Relaxed structures: Fm-3m MgO(100) on I-4 Cu2ZnGeTe4(001)

8 cells of MgO(100) on 2 of Cu2ZnGeTe4(001), with [010] along [110]; the film is strained by +1.3% and +1.3% in the plane and −0.5% along its normal. The learned potential PET-MAD placed the film on the substrate, for up to three pairs of terminations. DFT then relaxed up to 6 Å on each side of the interface, with the rest of the substrate held and the rest of the film rigid, and the same atoms of each slab alone.

The interface (16 Cu, 8 Ge, 72 Mg, 72 O, 32 Te and 8 Zn atoms), relaxed in r2SCAN+rVV10:
208
Lattice="5.9938 5.9938 0 -5.9938 5.9938 0 0 0 56" pbc="T T F"
Ge 1.368 9.97 7.517
Te 1.425 7.291 7.627
Te 1.09 2.091 7.841
Te -1.348 10.322 7.826
Te -1.075 3.926 7.852
Cu 3.636 6.529 8.638
Zn 0.06 0.183 9.329
Cu 2.967 3.017 9.336
Zn -0.08 5.886 9.347
Cu 2.914 8.94 9.26
Te -1.522 7.536 10.796
Te 1.458 10.464 10.804
Te -1.576 1.617 10.925
Te 1.525 4.445 10.891
Cu 0 2.997 12.367
Ge -2.997 5.994 12.367
Ge 2.997 5.994 12.367
Cu 0 8.991 12.367
Te 1.432 1.493 13.875
Te -1.432 4.501 13.875
Te 1.432 7.486 13.875
Te -1.432 10.495 13.875
Cu 0 0 15.35
Zn -2.997 2.997 15.35
Zn 2.997 2.997 15.35
Cu 0 5.994 15.35
Te -4.501 4.562 16.825
Te 1.493 4.562 16.825
Te -1.493 7.426 16.825
Te 4.501 7.426 16.825
Ge 0 2.997 18.332
Cu -2.997 5.994 18.332
Cu 2.997 5.994 18.332
Ge 0 8.991 18.332
Te -1.565 4.489 19.84
Te 4.429 4.489 19.84
Te -4.429 7.498 19.84
Te 1.565 7.498 19.84
Zn 0 0 21.315
Cu -2.997 2.997 21.315
Cu 2.997 2.997 21.315
Zn 0 5.994 21.315
Te -1.504 1.565 22.79
Te 1.504 4.429 22.79
Te -1.504 7.559 22.79
Te 1.504 10.423 22.79
Cu 0 2.997 24.297
Ge -2.997 5.994 24.297
Ge 2.997 5.994 24.297
Cu 0 8.991 24.297
Te 1.438 1.51 25.765
Te -1.426 4.486 25.804
Te 1.382 7.469 25.767
Te -1.382 10.533 25.8
Zn -2.951 8.94 27.236
Cu -5.734 5.882 27.314
Zn 3.002 8.838 27.296
Cu -0.023 6.048 27.354
Te 1.623 4.602 28.731
Te 4.561 7.266 28.713
Te -4.344 4.441 28.828
Cu -1.934 5.392 28.808
Te -1.246 7.827 28.774
Ge -0.596 3.557 29.638
O -0.251 3.291 31.478
O -0.214 0.305 31.9
Mg 1.341 1.723 31.883
O -3.19 3.268 31.923
O 2.755 3.28 31.899
Mg -4.73 4.761 31.867
Mg 1.355 4.849 31.866
Mg 4.29 4.768 31.906
Mg -1.808 4.863 31.92
O -3.224 6.289 31.92
O -0.213 6.254 31.898
O 2.777 6.279 31.933
Mg 4.205 7.699 31.881
Mg -1.702 7.796 31.851
Mg 1.267 7.795 31.903
O -0.22 9.283 31.934
Mg -0.216 0.285 33.971
O -1.687 1.81 33.97
O 1.248 1.817 33.962
Mg -3.219 3.281 33.977
Mg 2.779 3.281 33.967
O -4.707 4.789 33.994
O -1.694 4.76 33.973
O 1.25 4.753 33.963
O 4.27 4.788 33.995
Mg -3.221 6.288 33.986
Mg -0.219 6.284 33.969
Mg 2.775 6.279 33.989
O -1.724 7.773 33.989
O 1.282 7.772 33.998
Mg -0.221 9.277 33.984
Mg -0.223 3.287 34.068
O -0.218 0.294 36.069
Mg -1.72 1.782 36.076
Mg 1.281 1.784 36.076
O -3.21 3.284 36.07
O -0.22 3.285 36.09
O 2.771 3.284 36.067
Mg -4.716 4.782 36.067
Mg -1.722 4.788 36.077
Mg 1.282 4.785 36.074
Mg 4.278 4.781 36.069
O -3.218 6.284 36.065
O -0.219 6.275 36.069
O 2.777 6.281 36.066
Mg -1.716 7.782 36.066
Mg 1.276 7.781 36.07
O -0.22 9.278 36.074
Mg -0.219 0.288 38.157
O -1.718 1.787 38.157
O 1.279 1.786 38.157
Mg -3.216 3.285 38.157
Mg -0.22 3.285 38.157
Mg 2.777 3.285 38.157
O -4.715 4.783 38.157
O -1.718 4.783 38.157
O 1.279 4.783 38.157
O 4.276 4.783 38.157
Mg -3.216 6.282 38.157
Mg -0.22 6.282 38.157
Mg 2.777 6.282 38.157
O -1.718 7.78 38.157
O 1.279 7.78 38.157
Mg -0.22 9.279 38.157
O -0.219 0.288 40.24
Mg -1.718 1.787 40.24
Mg 1.279 1.786 40.24
O -3.216 3.285 40.24
O -0.22 3.285 40.24
O 2.777 3.285 40.24
Mg -4.715 4.783 40.24
Mg -1.718 4.783 40.24
Mg 1.279 4.783 40.24
Mg 4.276 4.783 40.24
O -3.216 6.282 40.24
O -0.22 6.282 40.24
O 2.777 6.282 40.24
Mg -1.718 7.78 40.24
Mg 1.279 7.78 40.24
O -0.22 9.279 40.24
Mg -0.219 0.288 42.323
O -1.718 1.787 42.323
O 1.279 1.786 42.323
Mg -3.216 3.285 42.323
Mg -0.22 3.285 42.323
Mg 2.777 3.285 42.323
O -4.715 4.783 42.323
O -1.718 4.783 42.323
O 1.279 4.783 42.323
O 4.276 4.783 42.323
Mg -3.216 6.282 42.323
Mg -0.22 6.282 42.323
Mg 2.777 6.282 42.323
O -1.718 7.78 42.323
O 1.279 7.78 42.323
Mg -0.22 9.279 42.323
O -0.221 0.287 44.392
Mg -1.72 1.786 44.408
Mg 1.276 1.786 44.408
O -3.218 3.284 44.392
O -0.221 3.284 44.392
O 2.775 3.284 44.392
Mg -4.717 4.783 44.408
Mg -1.721 4.783 44.408
Mg 1.276 4.783 44.408
Mg 4.273 4.783 44.408
O -3.218 6.281 44.392
O -0.221 6.281 44.392
O 2.775 6.281 44.392
Mg -1.721 7.78 44.408
Mg 1.276 7.78 44.408
O -0.221 9.278 44.392
Mg -0.222 0.288 46.49
O -1.721 1.786 46.472
O 1.276 1.786 46.472
Mg -3.218 3.285 46.49
Mg -0.222 3.285 46.49
Mg 2.775 3.285 46.49
O -4.718 4.783 46.472
O -1.721 4.783 46.472
O 1.276 4.783 46.472
O 4.273 4.783 46.472
Mg -3.218 6.282 46.49
Mg -0.222 6.282 46.49
Mg 2.775 6.282 46.49
O -1.721 7.78 46.472
O 1.276 7.78 46.472
Mg -0.222 9.279 46.49
O -0.221 0.288 48.584
Mg -1.72 1.786 48.564
Mg 1.276 1.786 48.564
O -3.218 3.285 48.584
O -0.221 3.285 48.584
O 2.776 3.285 48.584
Mg -4.717 4.783 48.564
Mg -1.72 4.783 48.564
Mg 1.276 4.783 48.564
Mg 4.273 4.783 48.564
O -3.218 6.282 48.584
O -0.221 6.282 48.584
O 2.776 6.282 48.584
Mg -1.72 7.78 48.564
Mg 1.276 7.78 48.564
O -0.221 9.278 48.584

The strained slab of Fm-3m MgO(100) alone (72 Mg and 72 O atoms), relaxed in r2SCAN+rVV10:
144
Lattice="5.9938 5.9938 0 -5.9938 5.9938 0 0 0 30.24" pbc="T T F"
O -0.186 0.302 6.756
Mg -1.685 1.801 6.798
Mg 1.312 1.801 6.798
O -3.183 3.299 6.756
O -0.187 3.299 6.756
O 2.81 3.299 6.756
Mg -4.682 4.798 6.798
Mg -1.685 4.798 6.798
Mg 1.312 4.798 6.798
Mg 4.309 4.798 6.798
O -3.183 6.296 6.756
O -0.187 6.296 6.756
O 2.81 6.296 6.756
Mg -1.685 7.795 6.798
Mg 1.312 7.795 6.798
O -0.187 9.293 6.756
Mg -0.186 0.302 8.862
O -1.685 1.801 8.869
O 1.312 1.801 8.869
Mg -3.183 3.299 8.862
Mg -0.186 3.299 8.862
Mg 2.81 3.299 8.862
O -4.682 4.798 8.869
O -1.685 4.798 8.869
O 1.312 4.798 8.869
O 4.309 4.798 8.869
Mg -3.183 6.296 8.862
Mg -0.186 6.296 8.862
Mg 2.81 6.296 8.862
O -1.685 7.795 8.869
O 1.312 7.795 8.869
Mg -0.186 9.293 8.862
O -0.186 0.302 10.951
Mg -1.685 1.801 10.952
Mg 1.312 1.801 10.952
O -3.183 3.299 10.951
O -0.186 3.299 10.951
O 2.811 3.299 10.951
Mg -4.682 4.798 10.952
Mg -1.685 4.798 10.952
Mg 1.312 4.798 10.952
Mg 4.309 4.798 10.952
O -3.183 6.296 10.951
O -0.186 6.296 10.951
O 2.811 6.296 10.951
Mg -1.685 7.795 10.952
Mg 1.312 7.795 10.952
O -0.186 9.293 10.951
Mg -0.186 0.302 13.037
O -1.685 1.801 13.037
O 1.312 1.801 13.037
Mg -3.183 3.299 13.037
Mg -0.186 3.299 13.037
Mg 2.811 3.299 13.037
O -4.681 4.798 13.037
O -1.685 4.798 13.037
O 1.312 4.798 13.037
O 4.309 4.798 13.037
Mg -3.183 6.296 13.037
Mg -0.186 6.296 13.037
Mg 2.811 6.296 13.037
O -1.685 7.795 13.037
O 1.312 7.795 13.037
Mg -0.186 9.293 13.037
O -0.186 0.302 15.12
Mg -1.685 1.801 15.12
Mg 1.312 1.801 15.12
O -3.183 3.299 15.12
O -0.186 3.299 15.12
O 2.811 3.299 15.12
Mg -4.681 4.798 15.12
Mg -1.685 4.798 15.12
Mg 1.312 4.798 15.12
Mg 4.309 4.798 15.12
O -3.183 6.296 15.12
O -0.186 6.296 15.12
O 2.811 6.296 15.12
Mg -1.685 7.795 15.12
Mg 1.312 7.795 15.12
O -0.186 9.293 15.12
Mg -0.186 0.302 17.203
O -1.685 1.801 17.203
O 1.312 1.801 17.203
Mg -3.183 3.299 17.203
Mg -0.186 3.299 17.203
Mg 2.811 3.299 17.203
O -4.681 4.798 17.203
O -1.685 4.798 17.203
O 1.312 4.798 17.203
O 4.309 4.798 17.203
Mg -3.183 6.296 17.203
Mg -0.186 6.296 17.203
Mg 2.811 6.296 17.203
O -1.685 7.795 17.203
O 1.312 7.795 17.203
Mg -0.186 9.293 17.203
O -0.188 0.302 19.272
Mg -1.687 1.8 19.288
Mg 1.31 1.801 19.288
O -3.185 3.299 19.272
O -0.188 3.299 19.272
O 2.809 3.299 19.272
Mg -4.684 4.797 19.288
Mg -1.687 4.797 19.288
Mg 1.31 4.797 19.288
Mg 4.307 4.797 19.288
O -3.185 6.296 19.272
O -0.188 6.296 19.272
O 2.809 6.296 19.272
Mg -1.687 7.794 19.288
Mg 1.31 7.794 19.288
O -0.188 9.293 19.272
Mg -0.188 0.302 21.37
O -1.687 1.8 21.352
O 1.31 1.8 21.352
Mg -3.185 3.299 21.37
Mg -0.188 3.299 21.37
Mg 2.809 3.299 21.37
O -4.684 4.797 21.352
O -1.687 4.797 21.352
O 1.31 4.797 21.352
O 4.306 4.797 21.352
Mg -3.185 6.296 21.37
Mg -0.188 6.296 21.37
Mg 2.809 6.296 21.37
O -1.687 7.794 21.352
O 1.309 7.794 21.352
Mg -0.188 9.293 21.37
Mg -1.687 1.801 23.444
Mg 1.31 1.801 23.444
Mg -4.684 4.798 23.444
Mg -1.687 4.798 23.444
Mg 1.31 4.798 23.444
Mg 4.307 4.798 23.444
Mg -1.687 7.794 23.444
Mg 1.31 7.794 23.444
O -0.188 0.302 23.464
O -3.185 3.299 23.464
O -0.188 3.299 23.464
O 2.809 3.299 23.464
O -3.185 6.296 23.464
O -0.188 6.296 23.464
O 2.809 6.296 23.464
O -0.188 9.293 23.464
